Relaxed structures from a DFT study of one Ru atom on free-standing monolayer 1T-PtSe2 with two Se vacancies, one in each face and as close as they can be

They can include metastable forms and reference structures, such as a clean host or a free molecule. Learned potentials proposed many of the starting structures, and made any amorphous part.

A slab (Pt16RuSe30), relaxed in r2SCAN+rVV10:
47
Lattice="14.737 0 0 -7.3685 12.7626 0 0 0 17" pbc="T T F"
Se 0.88 2.59 7.149
Se 4.691 2.711 7.13
Se -0.935 5.84 7.144
Se -2.781 9.037 7.144
Se 0.931 9.049 7.143
Se -4.688 12.234 7.149
Se 8.296 2.655 7.218
Se 11.918 2.66 7.162
Se 2.763 5.848 7.179
Se 10.122 5.847 7.203
Se 6.446 5.861 7.219
Se 8.26 8.995 7.163
Se 4.646 9.103 7.217
Se -0.925 12.235 7.179
Se 2.836 12.238 7.216
Pt 2.764 1.599 8.425
Pt 6.44 1.591 8.522
Pt 13.794 1.575 8.508
Pt 0.901 4.757 8.464
Pt 4.596 4.785 8.522
Pt 8.286 4.787 8.533
Pt 11.973 4.777 8.505
Pt -0.924 7.978 8.46
Pt 2.774 7.994 8.488
Pt 10.121 7.985 8.505
Pt -2.801 11.168 8.464
Pt 0.939 11.172 8.488
Pt 8.258 11.162 8.508
Pt 10.147 1.591 8.551
Pt 6.449 7.996 8.551
Pt 4.641 11.19 8.591
Ru 0.945 0.548 9.783
Se 4.548 0.522 9.806
Se -0.915 3.709 9.792
Se 2.724 3.682 9.806
Se -2.743 6.927 9.821
Se 0.905 6.909 9.793
Se -4.616 10.119 9.792
Se -0.935 10.095 9.793
Se 2.724 10.084 9.836
Se 8.288 0.515 9.85
Se 12.029 0.531 9.869
Se 6.436 3.718 9.852
Se 10.138 3.727 9.859
Se 4.588 6.924 9.851
Se 8.294 6.92 9.859
Se 6.472 10.155 9.87

A slab (Pt16RuSe30), relaxed in r2SCAN+rVV10:
47
Lattice="14.737 0 0 -7.3685 12.7626 0 0 0 17" pbc="T T F"
Se 0.929 2.66 6.907
Se 11.932 2.703 6.933
Se 4.78 2.808 6.888
Se -0.926 12.285 6.926
Se 8.329 2.726 7.008
Se -0.925 5.861 6.978
Se 2.772 5.87 7.014
Se -2.815 9.03 7.035
Se 0.919 9.039 6.965
Se -4.718 12.266 6.997
Se 2.846 12.252 6.985
Se 6.495 5.939 7.112
Se 10.109 5.906 7.083
Se 4.629 9.055 7.137
Se 8.243 9.189 7.459
Pt 2.856 1.678 8.138
Pt -0.863 1.562 8.218
Pt 6.476 1.635 8.292
Pt 10.177 1.616 8.313
Pt -2.746 4.78 8.322
Pt 0.915 4.764 8.284
Pt -0.926 7.983 8.312
Pt -2.778 11.203 8.283
Pt 0.923 11.191 8.262
Pt 4.616 4.816 8.351
Pt 8.307 4.811 8.409
Pt 2.731 7.979 8.364
Pt -4.571 7.984 8.497
Pt 4.509 11.159 8.469
Pt 6.38 7.979 8.577
Ru 0.998 0.024 8.709
Pt 8.17 10.515 9.511
Se 8.315 0.537 9.615
Se 4.592 0.593 9.564
Se 12.062 0.561 9.602
Se -0.908 3.677 9.581
Se 2.76 3.678 9.577
Se -0.933 10.144 9.591
Se 6.45 3.72 9.68
Se 10.17 3.712 9.675
Se -2.693 6.878 9.694
Se 0.878 6.896 9.652
Se 2.609 10.08 9.688
Se 4.504 6.872 9.761
Se 8.303 6.883 9.845
Se -4.255 10.05 9.914
Se 5.935 9.972 10.112

A slab (Pt16RuSe30), relaxed in r2SCAN+rVV10:
47
Lattice="14.737 0 0 -7.3685 12.7626 0 0 0 17" pbc="T T F"
Se 0.916 2.557 6.863
Se -0.943 5.863 6.916
Se 11.995 2.638 6.963
Se 4.666 2.69 6.974
Se 8.319 2.723 7.033
Se 2.762 5.854 6.968
Se 10.072 5.962 7.035
Se -2.799 9.087 7.014
Se 0.929 9.052 6.951
Se -4.735 12.193 7.034
Se -0.93 12.282 6.971
Se 2.896 12.262 7.01
Se 6.472 5.962 7.078
Se 4.63 9.113 7.097
Se 8.163 9.346 7.225
Ru -6.812 11.862 8.107
Pt 13.934 1.374 8.175
Pt 2.744 1.575 8.177
Pt 0.891 4.719 8.199
Pt 6.453 1.629 8.334
Pt 10.203 1.621 8.343
Pt -2.762 4.792 8.265
Pt 4.591 4.789 8.315
Pt -0.925 7.984 8.274
Pt 2.746 7.979 8.317
Pt -2.756 11.203 8.337
Pt 0.956 11.195 8.266
Pt 8.291 4.848 8.388
Pt -4.621 8.093 8.417
Pt 6.398 8.065 8.499
Pt 4.604 11.201 8.473
Se -0.916 3.601 9.479
Se 8.325 0.548 9.627
Se 4.547 0.58 9.62
Se 12.103 0.567 9.645
Se 2.703 3.657 9.554
Se -2.757 6.907 9.597
Se 0.883 6.855 9.582
Se -0.878 10.124 9.595
Se 6.436 3.748 9.674
Se 10.164 3.755 9.652
Se 4.544 6.878 9.681
Se 8.29 6.989 9.747
Se 2.684 10.085 9.65
Se -4.193 10.016 10.012
Se 6.011 9.977 10.133
Pt 8.295 10.701 10.137

A slab (Pt16RuSe30), relaxed in r2SCAN+rVV10:
47
Lattice="14.737 0 0 -7.3685 12.7626 0 0 0 17" pbc="T T F"
Se 0.935 2.63 7.095
Se 4.66 2.724 7.168
Se 8.303 2.711 7.223
Se 12.004 2.666 7.235
Se -0.925 5.87 7.176
Se 2.763 5.86 7.192
Se 6.462 5.899 7.228
Se 10.124 5.872 7.219
Se -2.754 9.062 7.175
Se 0.943 9.076 7.171
Se 4.659 9.136 7.239
Se 8.286 9.053 7.221
Se -4.653 12.254 7.173
Se -0.906 12.272 7.183
Se 2.84 12.287 7.227
Pt 6.478 12.402 7.24
Pt 2.741 1.597 8.424
Pt 6.435 1.628 8.525
Ru -0.881 1.706 8.481
Pt -2.753 4.818 8.538
Pt 0.911 4.779 8.487
Pt 4.591 4.799 8.535
Pt -4.595 8.017 8.53
Pt -0.903 8.007 8.502
Pt 2.786 8.009 8.5
Pt -6.409 11.218 8.541
Pt -2.766 11.2 8.482
Pt 0.952 11.209 8.502
Pt 10.162 1.643 8.557
Pt 8.29 4.826 8.562
Pt 6.471 8.049 8.576
Pt 4.645 11.239 8.608
Se 4.549 0.558 9.808
Se 8.284 0.562 9.847
Se 2.726 3.678 9.808
Se 0.935 6.923 9.81
Se -2.739 6.952 9.84
Se -0.903 10.138 9.815
Se 2.758 10.121 9.85
Se -4.582 10.155 9.831
Se 12.035 0.604 9.9
Se 6.435 3.749 9.868
Se -0.904 3.76 9.899
Se 10.142 3.767 9.88
Se 4.608 6.946 9.853
Se 8.307 6.96 9.887
Se 6.505 10.202 9.905

A slab (Pt16RuSe30), relaxed in r2SCAN+rVV10:
47
Lattice="14.737 0 0 -7.3685 12.7626 0 0 0 17" pbc="T T F"
Se 1.034 2.606 6.8
Se 4.819 2.727 6.948
Se -4.551 12.232 6.893
Se 11.832 2.679 7.005
Se -0.944 5.818 6.973
Se 2.792 5.84 6.98
Se 10.115 5.835 7.031
Se 6.482 5.877 7.048
Se -2.753 9.029 7.003
Se 0.925 9.049 7.031
Se 8.299 8.965 6.977
Se 8.367 2.642 7.133
Se 4.637 9.164 7.093
Se -0.891 12.228 7.067
Se 2.783 12.231 7.209
Pt 2.869 1.633 8.134
Ru 0.401 0.775 8.225
Pt 0.915 4.703 8.235
Pt -6.367 11.202 8.22
Pt 4.634 4.797 8.334
Pt 11.964 4.782 8.345
Pt -0.917 7.944 8.323
Pt -4.597 7.976 8.344
Pt 2.775 7.968 8.332
Pt -2.774 11.16 8.328
Pt 6.475 1.593 8.401
Pt 8.299 4.799 8.402
Pt 6.473 8.025 8.367
Pt 0.904 11.137 8.433
Pt 10.13 1.574 8.563
Pt 4.541 11.163 8.601
Pt 13.002 1.54 8.771
Se 4.544 0.548 9.618
Se 2.759 3.654 9.554
Se 0.915 6.833 9.624
Se -4.622 10.11 9.615
Se 6.564 10.205 9.64
Se -0.908 3.748 9.672
Se 6.443 3.739 9.715
Se -2.744 6.902 9.668
Se 4.612 6.933 9.672
Se 8.296 6.941 9.691
Se -0.964 10.044 9.695
Se 8.235 0.492 9.804
Se 10.139 3.779 9.778
Se 2.641 9.97 9.79
Se 11.655 0.248 10.2

A slab (Pt16RuSe30), relaxed in r2SCAN+rVV10:
47
Lattice="14.737 0 0 -7.3685 12.7626 0 0 0 17" pbc="T T F"
Se 1.319 2.794 6.801
Se 4.775 2.698 7.21
Se -0.981 5.872 7.222
Se 2.818 5.877 7.196
Se 11.939 2.661 7.328
Se 10.125 5.828 7.332
Se 6.514 5.858 7.305
Se -2.797 9.049 7.309
Se 0.902 9.053 7.285
Se -0.949 12.236 7.328
Se 8.355 2.625 7.376
Se 4.614 9.102 7.382
Se 8.286 9.059 7.385
Se -4.759 12.181 7.361
Se 2.818 12.201 7.445
Pt -0.473 2.273 8.23
Pt 2.792 1.65 8.4
Pt 0.933 4.777 8.438
Pt 4.633 4.786 8.567
Pt -0.944 7.976 8.598
Pt 2.745 7.952 8.599
Pt -2.825 11.17 8.633
Pt 6.442 1.582 8.668
Pt -2.761 4.794 8.655
Pt 8.309 4.767 8.677
Pt 6.452 7.983 8.672
Pt 10.121 7.97 8.657
Pt 0.89 11.149 8.666
Ru 13.858 0.04 8.773
Pt 10.2 1.56 8.765
Pt 8.212 11.116 8.781
Pt 4.513 11.095 8.865
Se 2.747 3.706 9.792
Se 4.475 0.567 9.907
Se 0.89 6.838 9.867
Se 4.586 6.886 9.933
Se 8.276 0.503 10.02
Se 6.431 3.725 9.969
Se 10.163 3.727 10.027
Se -0.875 3.856 9.996
Se -2.749 6.921 9.969
Se 8.287 6.899 9.997
Se -4.552 10.059 10.024
Se -0.969 10.088 9.952
Se 2.59 9.953 10.052
Se 6.411 10.058 10.107
Se 11.956 0.408 10.199

A slab (Pt16Se30), relaxed in r2SCAN+rVV10:
46
Lattice="14.737 0 0 -7.3685 12.7626 0 0 0 17" pbc="T T F"
Se 0.916 2.585 7.13
Se -0.9 5.846 7.13
Se -2.758 9.064 7.13
Se 0.961 9.066 7.134
Se -4.674 12.267 7.13
Se 12.055 2.61 7.231
Se 4.673 2.7 7.183
Se 8.34 2.689 7.226
Se 2.797 5.857 7.172
Se 6.497 5.881 7.226
Se 10.154 5.865 7.214
Se 4.682 9.127 7.208
Se 8.286 9.138 7.23
Se -0.9 12.26 7.172
Se 2.875 12.258 7.208
Pt 2.755 1.593 8.407
Pt 0.935 4.755 8.446
Pt -0.896 7.993 8.441
Pt -2.785 11.199 8.446
Pt -0.825 1.502 8.5
Pt 6.462 1.61 8.525
Pt -2.711 4.769 8.5
Pt 4.623 4.794 8.525
Pt -4.595 8.033 8.5
Pt 2.807 8.008 8.474
Pt 0.968 11.193 8.474
Pt -6.482 11.3 8.499
Pt 10.216 1.604 8.554
Pt 8.326 4.809 8.559
Pt 6.495 8.048 8.554
Pt 4.675 11.21 8.592
Se 4.555 0.545 9.791
Se 8.33 0.543 9.828
Se -0.856 3.663 9.769
Se 2.748 3.676 9.791
Se -2.724 6.938 9.787
Se 0.934 6.921 9.774
Se 4.633 6.946 9.828
Se -0.91 10.114 9.774
Se 2.757 10.102 9.817
Se -4.626 10.193 9.769
Se 12.104 0.535 9.87
Se 6.468 3.737 9.865
Se 10.188 3.739 9.87
Se 8.33 6.957 9.87
Se 6.514 10.218 9.869
